Relaxed structures: amorphous SiO2/HfO2 with an oxide layer of 75% Ge and 25% Tc

Each slab has the added oxide between SiO2 below and HfO2 above. Learned potentials melted, quenched and relaxed it. DFT then relaxed only its middle, for up to 12 steps.

A slab (Ge6Hf24O115Si24Tc2), relaxed in r2SCAN:
171
Lattice="10.5 0 0 0 10.5 0 0 0 30" pbc="T T F"
O 0.84 8.941 5.228
O 9.098 7.178 5.47
O 5.346 7.885 5.546
O 3.725 9.862 5.491
O 8.989 4.465 5.732
O 6.382 10.398 5.681
O 1.665 0.791 5.794
O 8.192 1.866 5.887
O 4.191 5.452 5.923
O 6.791 5.821 5.947
Si 2.143 9.735 5.932
O 2.261 3.598 5.959
Si 9.937 8.491 6.006
Si 5.168 9.394 6.114
O 8.937 9.77 6.096
Si 8.383 5.905 6.216
Si 5.375 6.476 6.345
Si 7.77 0.373 6.395
Si 1.586 2.216 6.556
Si 9.028 3.075 6.584
O 0.037 2.566 6.763
Si 2.922 4.879 6.75
O 1.899 6.135 6.989
O 2.336 8.826 7.293
O 10.449 7.977 7.461
O 5.347 9.317 7.743
O 8.534 5.994 7.842
Si 1.474 7.513 7.769
O 2.355 1.893 7.943
O 5.153 6.781 7.942
O 7.542 0.557 7.991
O 8.458 3.424 8.082
O 3.437 4.273 8.181
Si 5.214 8.133 8.857
Si 2.932 2.97 8.996
Si 8.52 4.809 8.952
O 1.831 7 9.235
Si 7.935 1.327 9.41
O 9.511 1.798 9.676
O 6.842 2.546 9.722
O 6.609 7.993 9.707
O 4.163 2.361 9.803
O 9.863 4.466 9.814
O 3.935 8.338 9.863
O 1.564 3.108 9.962
O 7.489 5.445 10.007
Si 10.456 3.024 10.314
Si 2.723 7.41 10.518
O 7.579 0.265 10.601
Si 5.5 2.722 10.628
Si 7.405 6.942 10.678
O 8.935 7.461 11.05
O 5.305 4.215 11.197
O 3.603 6.257 11.284
O 1.462 7.94 11.409
O 5.64 1.636 11.815
O 10.236 2.892 11.925
Si 4.983 5.631 11.905
O 6.289 6.611 11.858
Si 10.335 7.899 11.893
Si 6.961 0.701 12.036
O 10.152 9.523 12.157
O 8.053 1.605 12.814
O 6.43 9.863 12.793
O 2.156 0.396 13.113
Si 9.42 2.375 13.237
O 10.431 6.943 13.171
O 4.689 5.256 13.484
Ge 0.524 10.298 13.462
O 3.391 2.684 13.922
O 8.259 8.114 13.852
O 10.293 1.268 14.032
O 4.604 8.092 13.952
Si 5.399 9.472 13.987
Si 3.135 1.106 14.183
O 9.145 3.618 14.245
O 4.491 0.259 14.275
O 6.131 2.82 14.458
Ge 4.654 3.758 14.503
O 0.55 9.155 14.746
O 2.271 6.47 15.112
Hf 0.485 7.207 15.096
O 6.417 9.307 15.306
Hf 4.189 6.646 15.375
Tc 7.645 7.959 15.397
O 9.145 6.19 15.531
O 6.548 6.644 15.565
O 2.449 0.992 15.697
Ge 8.986 4.457 15.787
O 4.429 4.689 15.938
Ge 6.829 2.373 16.017
O 8.102 1.204 16.173
O 2.574 8.905 16.252
O 7.477 3.935 16.544
O 8.571 8.777 16.644
O 5.468 1.52 16.742
O 10.199 4.032 16.966
O 0.462 0.252 17.078
O 0.316 7.597 17.106
O 4.577 7.567 17.087
Tc 2.213 10.288 17.07
Hf 9.105 0.267 17.6
O 3.724 0.195 17.82
Ge 4.88 1.645 18.392
O 3.875 3.116 18.414
O 6.726 9.119 18.746
O 1.784 9.275 18.796
O 9.112 1.835 18.889
O 1.425 2.323 18.875
O 6.364 2.618 18.918
Hf 0.103 3.747 18.862
O 6.508 5.905 18.901
Hf 5.274 7.709 18.889
Hf 0.266 7.786 18.963
O 0.903 5.722 19.098
O 9.497 9.547 19.199
O 3.942 6.086 19.314
Hf 5.127 4.389 19.364
O 4.365 1.157 20.023
O 8.996 4.16 20.073
O 9.114 7.263 20.09
O 4.103 8.768 20.126
Hf 7.776 2.39 20.295
Hf 7.854 9.138 20.329
Hf 2.722 2.297 20.358
Hf 7.83 5.81 20.422
Hf 2.4 5.646 20.467
Ge 2.537 9.331 20.533
O 7.216 0.527 20.829
O 3.79 4.069 20.808
O 1.586 7.697 20.811
O 1.786 0.409 20.922
O 1.28 3.951 20.906
O 6.562 4.11 20.918
O 6.622 7.529 20.922
O 2.615 2.283 22.549
O 7.864 2.294 22.54
O 2.617 5.789 22.547
O 7.867 5.78 22.54
O 2.614 9.285 22.548
O 7.862 9.282 22.539
O 0.09 2.287 22.735
O 5.338 2.287 22.735
O 0.093 5.788 22.739
O 5.34 5.786 22.733
O 0.087 9.287 22.734
O 5.336 9.287 22.736
Hf 1.207 0.537 23.03
Hf 6.453 0.537 23.023
Hf 1.21 4.037 23.031
Hf 6.461 4.037 23.026
Hf 1.209 7.538 23.032
Hf 6.456 7.537 23.022
Hf 3.875 2.285 24.131
Hf 9.122 2.286 24.124
Hf 3.877 5.785 24.128
Hf 9.122 5.784 24.126
Hf 3.872 9.285 24.131
Hf 9.12 9.285 24.123
O 2.581 0.535 24.502
O 7.83 0.538 24.488
O 2.586 4.038 24.5
O 7.833 4.038 24.501
O 2.583 7.538 24.504
O 7.831 7.534 24.492
O 5.023 0.536 24.555
O 10.27 0.536 24.552
O 5.028 4.036 24.553
O 10.275 4.035 24.554
O 5.026 7.535 24.552
O 10.272 7.538 24.556

A slab (Ge6Hf24O115Si24Tc2), relaxed in r2SCAN:
171
Lattice="10.5 0 0 0 10.5 0 0 0 30" pbc="T T F"
O 9.739 0.756 5.199
O 1.187 9.284 5.329
O 9.006 8.667 5.527
O 8.738 3.546 5.626
O 8.251 6.157 5.61
Si 10.173 9.781 5.785
O 3.973 8.956 5.928
O 6.047 0.08 6.044
O 2.245 6.961 5.986
Si 9.345 2.083 6.11
O 5.645 2.652 6.135
O 3.972 4.904 6.135
O 6.487 8.022 6.197
Si 2.411 8.58 6.2
Si 8.047 7.609 6.324
Si 8.325 4.835 6.547
Si 5.438 9.182 6.603
O 3.032 2.526 6.653
Si 6.451 1.424 6.848
O 0.265 2.458 6.776
Si 4.377 3.445 6.767
Si 2.793 5.747 6.914
O 8.058 1.578 6.97
Si 1.647 2.975 7.408
O 1.712 4.614 7.386
O 6.914 4.845 7.394
O 10.213 9.863 7.406
O 9.506 5.06 7.66
O 2.159 9.079 7.736
O 8.411 7.379 7.933
O 3.34 6.514 8.226
O 5.422 9.258 8.246
O 4.755 3.789 8.327
O 0.404 7.352 8.329
O 5.941 1.275 8.38
Si 0.667 8.96 8.35
Si 9.608 6.411 8.558
O 1.731 2.239 8.837
Si 6.05 4.673 8.775
Si 5.882 10.426 9.255
O 5.332 5.862 9.617
Si 3.691 5.85 9.675
O 7.014 3.926 9.832
O 0.633 9.641 9.809
O 7.387 10.218 9.826
O 3.016 4.403 10.007
O 9.439 6.057 10.111
Si 1.927 3.221 10.16
O 0.484 3.928 10.244
O 4.928 0.007 10.6
O 3.119 6.78 10.85
Si 10.046 4.907 11.092
Si 7.785 0.373 11.263
Si 0.18 9.813 11.342
O 7.345 1.903 11.406
Si 7.365 3.529 11.373
O 9.352 0.221 11.493
O 2.263 2.376 11.498
O 8.866 4.036 11.704
O 10.367 8.327 11.877
Si 5.283 9.811 12.026
O 4.726 8.319 12.084
O 1.274 0.098 12.248
O 0.448 5.582 12.26
O 6.873 10.001 12.327
Si 3.635 7.095 12.353
O 6.456 4.165 12.486
Si 1.603 1.598 12.761
Ge 0.586 7.174 12.955
O 4.463 5.949 13.126
O 2.275 7.553 13.207
O 0.343 2.51 13.296
O 4.563 10.42 13.444
O 2.518 1.433 14.089
O 4.697 3.116 14.143
Hf 5.715 4.857 14.222
O 10.084 7.249 14.368
Si 0.32 3.306 14.715
O 7.402 5.954 14.82
O 9.726 4.459 14.887
Ge 3.259 2.756 15.01
O 7.325 3.078 15.15
O 1.816 3.819 15.132
O 4.473 7.98 15.094
Tc 4.635 9.641 15.087
Ge 9.063 6.095 15.208
O 6.142 10.001 15.686
O 10.141 2.229 15.82
O 4.482 5.253 15.887
O 3.404 10.241 16.2
Tc 8.429 2.682 16.384
O 3.766 2.353 16.681
O 1.785 7.418 16.818
O 9.422 6.538 16.863
O 7.812 1.35 17.149
Hf 3.187 6.049 17.11
O 8.456 3.986 17.498
Ge 3.82 0.919 17.652
O 1.554 5.069 17.729
Ge 0.412 6.702 17.788
O 5.222 0.085 18.192
O 2.651 0.859 18.921
O 3.889 6.056 18.955
O 0.383 8.004 19.049
O 10.147 5.671 19.239
O 10.415 0.295 19.347
O 6.799 5.666 19.421
O 6.461 8.524 19.403
O 6.692 3.123 19.45
O 10.211 3.12 19.517
O 3.296 3.433 19.473
O 3.439 8.779 19.502
Hf 1.372 4.301 19.67
Hf 8.446 4.396 19.736
Hf 1.469 9.741 19.713
Hf 5.119 4.518 19.846
Ge 5.087 9.529 19.766
O 5.006 0.593 20.711
O 1.688 5.898 20.823
O 8.336 0.665 20.933
Hf 10.131 1.549 20.852
Hf 3.201 1.892 20.913
Hf 3.355 7.136 20.878
Hf 10.207 7.106 20.892
Hf 6.876 7.184 20.862
Hf 6.786 1.776 20.974
O 1.621 0.587 21.232
O 8.589 5.83 21.166
O 4.988 5.907 21.251
O 8.612 8.305 21.317
O 1.485 8.398 21.348
O 1.565 3.125 21.364
O 4.973 3.122 21.405
O 8.432 3.17 21.379
O 5.026 8.449 21.402
O 3.282 1.994 23.026
O 6.77 1.991 23.029
O 10.257 1.993 23.023
O 3.291 7.245 23.018
O 6.781 7.242 23.024
O 10.272 7.244 23.021
O 3.279 4.52 23.222
O 6.775 4.522 23.227
O 10.274 4.519 23.221
O 3.277 9.773 23.212
O 6.775 9.773 23.221
O 10.272 9.771 23.214
Hf 1.524 3.413 23.506
Hf 5.027 3.407 23.515
Hf 8.521 3.406 23.512
Hf 1.526 8.662 23.498
Hf 5.028 8.658 23.502
Hf 8.523 8.657 23.505
Hf 3.274 0.743 24.607
Hf 6.771 0.744 24.614
Hf 10.269 0.744 24.606
Hf 3.282 5.998 24.606
Hf 6.78 5.998 24.613
Hf 10.278 5.996 24.607
O 1.516 2.043 24.973
O 5.021 2.041 24.991
O 8.515 2.041 24.99
O 1.528 4.856 25.03
O 5.027 4.852 25.038
O 8.53 4.851 25.036
O 1.532 7.296 24.97
O 5.032 7.294 24.982
O 8.528 7.293 24.984
O 1.522 10.103 25.024
O 5.019 10.098 25.03
O 8.524 10.098 25.032

A slab (Ge6Hf24O115Si24Tc2), relaxed in r2SCAN:
171
Lattice="10.5 0 0 0 10.5 0 0 0 30" pbc="T T F"
O 8.508 2.124 5.384
O 2.84 7.321 5.434
O 8 7.351 5.395
O 0.157 7.94 5.352
O 0.565 1.267 5.539
O 2.162 9.77 5.549
O 5.884 2.443 5.624
O 5.411 6.386 5.599
O 3.276 1.653 5.755
O 7.429 4.682 5.753
O 9.048 9.944 5.75
Si 1.643 8.293 5.932
Si 9.534 1 6.017
Si 9.2 8.319 6.001
Si 7.337 3.072 6.058
Si 6.974 6.236 6.071
Si 1.981 0.748 6.164
Si 3.934 6.487 6.294
O 3.195 5.057 6.519
Si 4.66 1.943 6.574
O 4.979 0.571 7.389
O 1.437 8.235 7.529
O 9.583 1.3 7.621
O 9.196 7.953 7.604
O 7.467 2.858 7.666
O 4.41 3.12 7.663
O 7.012 6.582 7.672
O 4.149 7.168 7.735
O 1.915 0.639 7.81
Si 3.121 4.091 7.807
O 1.792 3.168 7.939
O 7.395 0.229 8.236
Si 8.22 1.629 8.424
Si 5.835 0.018 8.642
Si 8.152 7.243 8.632
Si 1.863 1.843 8.901
O 5.363 9.022 9.008
Si 1.413 8.282 9.112
O 3.132 4.958 9.153
Si 4.309 7.816 9.192
O 8.685 6.057 9.6
O 0.911 6.848 9.694
O 7.686 8.361 9.719
O 2.926 8.519 9.653
O 3.205 1.904 9.837
O 0.456 9.386 9.82
O 8.484 2.097 9.914
O 5.775 0.945 9.959
O 0.673 1.812 9.982
O 4.645 6.638 10.312
Si 3.643 5.349 10.626
Si 8.657 5.75 11.198
Si 3.562 2.436 11.349
O 4.199 3.961 11.289
Si 0.995 6.581 11.301
Si 7.722 8.631 11.312
Si 8.384 2.687 11.409
O 8.024 4.275 11.385
Si 0.194 9.381 11.436
Si 6.038 0.791 11.547
Si 0.725 1.773 11.617
O 2.405 5.84 11.574
O 10.192 5.72 11.738
O 9.101 9.363 11.732
O 6.536 9.697 11.749
O 7.868 7.059 11.957
O 0.898 8.039 12.035
O 0.8 0.218 12.08
O 4.604 1.404 12.073
O 7.21 1.788 12.095
O 2.107 2.486 12.108
O 9.838 2.463 12.114
O 7.783 4.964 14.011
O 6.133 7.946 14
O 5.316 0.05 14.249
Hf 7.776 6.816 14.774
O 0.04 0.879 14.883
Tc 5.666 9.197 15.176
O 6.554 2.733 15.417
Ge 7.644 4.088 15.495
O 9.451 6.957 15.527
O 2.103 3.275 15.815
O 4.296 8.527 15.841
O 7.499 8.787 15.785
O 9.225 3.404 15.922
Ge 1.116 0.004 16.038
Ge 9.612 1.731 16.118
O 2.772 0.325 16.21
O 1.094 5.792 16.158
O 0.684 8.881 16.19
O 7.108 5.581 16.404
O 8.182 0.79 16.587
Ge 6.326 1.669 16.799
Tc 2.16 4.614 16.82
O 3.726 5.218 16.847
O 5.937 10.392 16.831
O 0.351 1.251 17.318
O 4.658 2.073 17.31
Hf 10.447 7.342 17.292
Ge 7.8 9.593 17.496
Hf 3.562 0.296 18.072
O 6.808 8.291 18.185
O 9.364 8.915 18.178
O 6.94 2.387 18.309
O 1.542 7.212 18.431
O 1.578 4.134 18.457
O 9.086 6.043 18.456
Hf 7.051 6.235 18.519
O 3.986 8.942 18.572
O 9.494 2.972 18.888
O 2.917 2.082 19.045
O 5.623 4.597 18.954
O 7.677 0.05 19.144
O 1.818 10.32 19.123
Hf 0.904 1.771 19.29
Hf 4.948 2.629 19.296
Ge 8.257 1.787 19.493
O 5.088 0.623 19.605
O 5.635 7.072 19.736
Hf 2.366 8.352 19.813
Hf 5.669 9.11 20.017
O 9.785 0.799 20.152
Hf 9.25 4.619 20.276
O 7.486 5.522 20.427
O 3.325 6.193 20.421
Hf 9.28 9.367 20.354
Hf 2.012 4.747 20.486
O 0.342 5.69 20.63
Hf 5.231 5.453 20.742
O 7.612 2.795 20.791
O 0.69 3.078 20.845
O 4.033 3.615 20.846
O 0.487 8.481 20.799
O 7.532 8.562 20.885
O 4.011 8.613 21.002
O 2.239 4.417 22.527
O 5.736 4.424 22.525
O 9.238 4.418 22.523
O 2.24 9.666 22.526
O 5.737 9.673 22.523
O 9.235 9.669 22.524
O 2.237 1.889 22.719
O 5.737 1.896 22.717
O 9.238 1.892 22.719
O 2.237 7.138 22.721
O 5.737 7.146 22.724
O 9.238 7.141 22.714
Hf 0.488 3.006 23.009
Hf 3.986 3.009 23.009
Hf 7.488 3.01 23.006
Hf 0.488 8.255 23.006
Hf 3.986 8.258 23.011
Hf 7.488 8.26 23.007
Hf 2.237 0.419 24.111
Hf 5.737 0.423 24.107
Hf 9.236 0.42 24.109
Hf 2.236 5.669 24.112
Hf 5.737 5.672 24.112
Hf 9.237 5.671 24.106
O 0.487 1.567 24.538
O 3.986 1.569 24.535
O 7.486 1.57 24.532
O 0.487 4.375 24.48
O 3.988 4.377 24.483
O 7.487 4.378 24.48
O 0.484 6.818 24.535
O 3.985 6.818 24.539
O 7.49 6.82 24.534
O 0.485 9.625 24.477
O 3.988 9.627 24.484
O 7.487 9.628 24.482

A slab (Ge6Hf24O115Si24Tc2), relaxed in r2SCAN:
171
Lattice="10.5 0 0 0 10.5 0 0 0 30" pbc="T T F"
O 2.934 7.616 5.144
O 2.021 5.082 5.297
O 2.283 10.496 5.512
O 10.009 3.853 5.663
O 4.697 5.555 5.702
Si 3.159 6.142 5.828
O 1.854 2.555 5.917
O 7.084 4.106 5.918
Si 2.674 8.983 6.026
Si 1.091 3.98 6.096
O 6.705 0.15 6.276
Si 2.622 1.268 6.496
O 4.266 1.364 6.483
Si 8.585 3.684 6.509
O 9.384 10.019 6.472
Si 6.032 5.204 6.592
O 4.204 9.258 6.603
O 6.965 6.523 6.845
Si 5.177 0.056 6.883
O 8.49 2.088 6.853
O 1.292 8.655 6.857
Si 8.154 0.487 7.004
O 9.471 7.399 7.076
Si 10.236 8.835 7.268
O 2.877 6.383 7.415
O 1.141 4.42 7.662
O 8.774 4.814 7.689
Si 8.352 6.4 7.708
O 2.164 1.002 8.055
O 5.543 4.683 8.066
O 5.476 10.496 8.445
Si 2.068 5.465 8.478
O 8.065 0.122 8.582
O 10.206 9.215 8.849
O 8.005 6.886 9.201
O 1.067 6.403 9.325
O 3.199 4.682 9.367
Si 4.804 4.995 9.465
Si 2.55 0.969 9.668
Si 5.51 0.998 9.719
O 6.65 2.184 9.673
Si 9.11 10.112 9.658
O 4.021 1.647 9.777
O 4.904 6.584 9.782
O 9.662 0.899 10.403
O 2.481 10.017 10.449
O 1.522 1.928 10.465
Si 8.187 7.596 10.633
O 8.236 9.2 10.641
O 5.605 4.251 10.676
Si 6.847 3.228 10.927
Si 0.638 6.635 10.863
O 5.728 0.251 11.138
O 8.249 4.111 11.053
O 9.65 7.184 11.161
Si 0.287 1.46 11.411
O 0.421 5.112 11.448
Ge 5.219 7.157 11.385
O 1.743 7.618 11.494
O 6.962 7.198 11.602
O 4.276 8.578 11.584
Si 2.694 8.957 11.724
Si 9.646 4.217 11.9
O 10.19 2.761 12.148
O 6.747 2.321 12.282
O 0.632 0.385 12.502
Si 6.062 0.857 12.604
O 4.669 6.069 12.629
O 2.476 9.398 13.266
O 9.302 4.836 13.434
O 6.955 10.229 13.376
O 4.846 1.078 13.642
O 10.22 7.473 13.816
Ge 5.321 6.264 14.22
O 6.232 7.771 14.289
Hf 1.242 0.075 14.383
O 6.309 4.868 14.511
Tc 9.843 6.076 14.637
Si 6.803 9.23 14.637
O 10.266 1.471 14.658
O 7.587 2.681 15.16
O 8.31 9.106 15.208
O 3.988 6.36 15.295
O 2.618 1.026 15.415
Hf 4.528 1.063 15.57
O 8.537 6.402 15.611
Ge 9.175 2.227 15.686
Si 6.482 3.771 15.704
O 0.721 5.746 15.679
O 5.154 2.86 15.931
O 5.878 9.91 15.853
O 0.35 9.706 16.06
O 9.805 3.711 16.354
Ge 9.107 9.652 16.636
O 2.726 8.621 16.696
O 8.834 0.936 16.959
O 6.894 4.572 17.04
Hf 3.56 6.922 17.085
O 3.937 4.669 17.303
Hf 0.239 4.88 17.634
O 9.709 8.221 17.579
O 5.235 7.794 17.655
Hf 1.166 8.886 17.843
O 4.759 0.297 17.871
Ge 5.854 9.407 17.863
O 7.636 9.358 17.955
O 1.54 6.674 18.067
O 3.6 2.343 18.507
O 9.27 5.834 18.546
O 1.747 3.964 18.572
O 7.32 2.486 18.688
Hf 7.734 4.421 18.845
O 10.463 10.49 18.779
Tc 3.801 4.082 18.894
O 9.824 3.304 18.983
Hf 8.881 1.408 19.104
O 3.793 6.14 19.169
Hf 8.439 7.708 19.154
O 2.502 9.963 19.162
Ge 3.704 0.74 19.332
O 6.908 6.373 19.32
O 5.391 3.95 19.639
O 5.838 9.094 19.774
O 0.746 8.252 19.981
Hf 1.803 6.587 20.22
Hf 5.325 7.124 20.311
Hf 0.933 3.283 20.41
O 7.914 0.559 20.585
O 2.293 1.475 20.592
O 2.934 4.403 20.579
Hf 0.84 10.289 20.598
O 4.795 1.012 20.695
O 0.386 5.156 20.743
O 3.404 7.861 20.796
O 8.489 8.513 20.849
O 10.238 1.572 20.897
O 7.946 4.153 20.921
Hf 6.304 10.232 21.545
O 5.157 5.5 21.661
Hf 6.247 3.515 21.825
O 7.671 6.553 22.116
O 5.656 8.14 22.246
O 2.129 9.948 22.245
O 1.764 3.304 22.37
O 1.983 6.564 22.385
O 10.14 9.923 22.368
Hf 3.341 1.312 22.507
O 6.945 1.841 22.479
Hf 8.979 4.992 22.624
O 10.026 6.782 22.622
Hf 8.946 1.169 22.659
O 4.389 3.13 22.659
Hf 3.283 4.925 22.684
Hf 3.572 8.348 22.693
O 9.635 3.087 22.864
O 4.567 10.272 22.931
Hf 8.642 8.291 23.03
O 7.639 10.085 23.027
O 7.07 4.504 23.404
Hf 6.197 6.368 23.483
O 4.202 6.515 23.745
Hf 0.947 10.021 23.957
Hf 0.772 3.136 24.064
Hf 0.886 6.674 24.083
O 2.16 1.353 24.17
O 2.241 8.4 24.323
O 10.155 1.171 24.352
O 2.152 4.779 24.393
O 10.176 4.962 24.404
O 7.472 7.495 24.435
O 10.213 8.432 24.508

A slab (Ge6Hf24O115Si24Tc2), relaxed in r2SCAN:
171
Lattice="10.5 0 0 0 10.5 0 0 0 30" pbc="T T F"
O 0.076 7.246 5.132
O 2.615 6.814 5.308
O 3.907 4.44 5.712
O 7.717 6.801 5.661
O 5.443 2.107 5.798
O 6.523 4.466 5.849
O 1.752 9.341 5.774
Si 1.427 7.761 5.883
O 3.986 0.092 5.958
O 5.176 6.732 5.95
Si 3.738 6.014 6.14
Si 9.23 7.217 6.061
O 6.92 10.473 6.144
O 9.103 8.836 6.247
Si 5.208 3.607 6.275
Si 6.545 5.991 6.417
Si 5.449 0.635 6.478
Si 2.524 10.424 6.705
O 1.488 1.186 6.931
Si 8.323 10.082 6.915
O 9.348 0.839 7.116
O 10.342 3.313 7.145
O 9.539 5.99 7.105
O 1.266 7.563 7.5
Si 0.108 1.765 7.626
O 3.376 6.123 7.725
O 5.057 3.62 7.892
Si 10.142 4.735 7.926
O 5.37 0.556 8.097
O 6.45 5.825 8.068
O 2.964 9.984 8.224
O 7.96 9.428 8.341
O 1.083 5.178 8.536
Si 2.001 6.512 8.496
Si 5.653 4.68 8.955
Si 4.172 0.146 9.103
O 0.291 1.848 9.217
O 9.143 4.645 9.213
O 4.483 5.25 9.871
Si 7.971 9.334 9.938
O 3.736 1.4 10.037
O 6.556 3.855 10.014
O 2.424 6.82 10.014
O 4.713 9.513 10.109
O 9.481 8.925 10.35
O 7.557 0.255 10.596
O 6.922 8.252 10.552
Si 0.293 2.384 10.747
Si 9.531 4.97 10.766
Si 3.631 6.145 10.88
O 0.272 3.97 11.035
O 10.055 6.47 11.042
Si 5.467 8.603 11.202
O 9.495 1.787 11.429
Si 3.147 1.531 11.55
O 1.588 1.843 11.474
O 4.578 7.296 11.459
Si 10.201 8.006 11.469
Si 6.873 3.849 11.606
O 1.247 8.488 11.595
O 8.264 4.683 11.731
Si 8.1 1.142 11.833
O 7.05 2.32 12.12
O 3.195 5.208 12.126
O 3.197 0.088 12.285
O 3.895 2.655 12.414
O 5.715 4.509 12.521
O 5.632 9.224 12.697
Ge 1.968 9.485 12.834
Si 4.169 4.17 12.942
O 9.497 8.304 12.91
O 8.423 0.234 13.129
O 0.6 10.326 13.527
Si 9.579 9.748 13.671
O 2.953 8.468 13.861
Ge 4.642 8.929 14.119
O 9.708 4.534 14.337
O 3.91 4.357 14.518
O 4.669 10.431 14.982
O 5.365 7.676 15.095
O 7.192 2.652 15.19
O 9.318 9.574 15.226
O 1.141 5.974 15.568
Tc 10.066 5.454 15.681
O 8.99 6.888 15.786
O 3.332 2.077 15.978
Ge 3.858 3.73 16.16
Ge 4.024 0.568 16.462
Ge 8.918 8.545 16.516
Tc 7.147 2.046 16.745
O 8.482 1.041 16.808
Ge 5.825 7.731 16.786
O 5.474 3.63 16.867
O 7.293 8.728 17.029
O 9.807 4.505 17.123
O 5.77 0.912 17.157
O 2.791 4.564 17.234
O 6.16 6.14 17.295
O 2.785 10.273 17.344
O 4.94 8.835 17.795
O 9.929 8.799 17.849
O 7.589 3.142 18.093
Hf 5.92 4.629 18.604
O 0.768 0.696 19.225
O 0.909 3.379 19.155
O 4.285 3.466 19.192
O 0.736 5.901 19.152
O 4.321 5.944 19.169
O 4.354 0.784 19.27
Hf 9.714 4.513 19.28
Hf 2.607 4.597 19.268
O 7.851 5.45 19.263
Hf 5.838 9.84 19.328
Hf 2.591 10.129 19.344
O 7.819 0.162 19.367
Hf 9.789 9.811 19.566
O 1.202 8.771 19.959
O 6.402 8.102 20.19
O 3.99 8.918 20.235
O 6.316 3.013 20.501
O 9.361 2.97 20.541
O 9.324 8.144 20.62
Hf 0.867 2.049 20.733
Hf 4.392 2.152 20.741
Hf 4.483 7.076 20.745
Hf 7.759 1.694 20.791
Hf 7.79 6.783 20.765
Hf 0.695 7.056 20.756
O 2.587 3.24 20.97
O 2.568 6.111 21.113
O 6.019 0.511 21.244
O 2.535 0.691 21.173
O 9.626 5.653 21.193
O 9.635 0.538 21.279
O 6.048 5.811 21.3
O 0.824 1.741 22.894
O 4.314 1.74 22.893
O 7.82 1.736 22.891
O 0.827 6.988 22.875
O 4.31 6.989 22.876
O 7.82 6.982 22.873
O 0.822 4.459 23.086
O 4.322 4.46 23.087
O 7.821 4.454 23.077
O 0.825 9.713 23.076
O 4.32 9.713 23.077
O 7.822 9.709 23.07
Hf 2.572 0.332 23.374
Hf 6.072 0.326 23.369
Hf 9.573 0.326 23.369
Hf 2.571 5.576 23.365
Hf 6.072 5.57 23.36
Hf 9.572 5.57 23.36
Hf 0.822 2.989 24.481
Hf 4.322 2.99 24.48
Hf 7.822 2.987 24.477
Hf 0.824 8.236 24.461
Hf 4.32 8.238 24.462
Hf 7.822 8.235 24.456
O 6.072 1.691 24.846
O 9.572 1.689 24.849
O 2.57 6.943 24.84
O 6.07 6.942 24.827
O 9.573 6.939 24.828
O 2.571 1.694 24.856
O 2.572 4.138 24.899
O 6.075 4.136 24.899
O 9.568 4.134 24.898
O 2.572 9.386 24.893
O 6.074 9.382 24.888
O 9.571 9.379 24.886
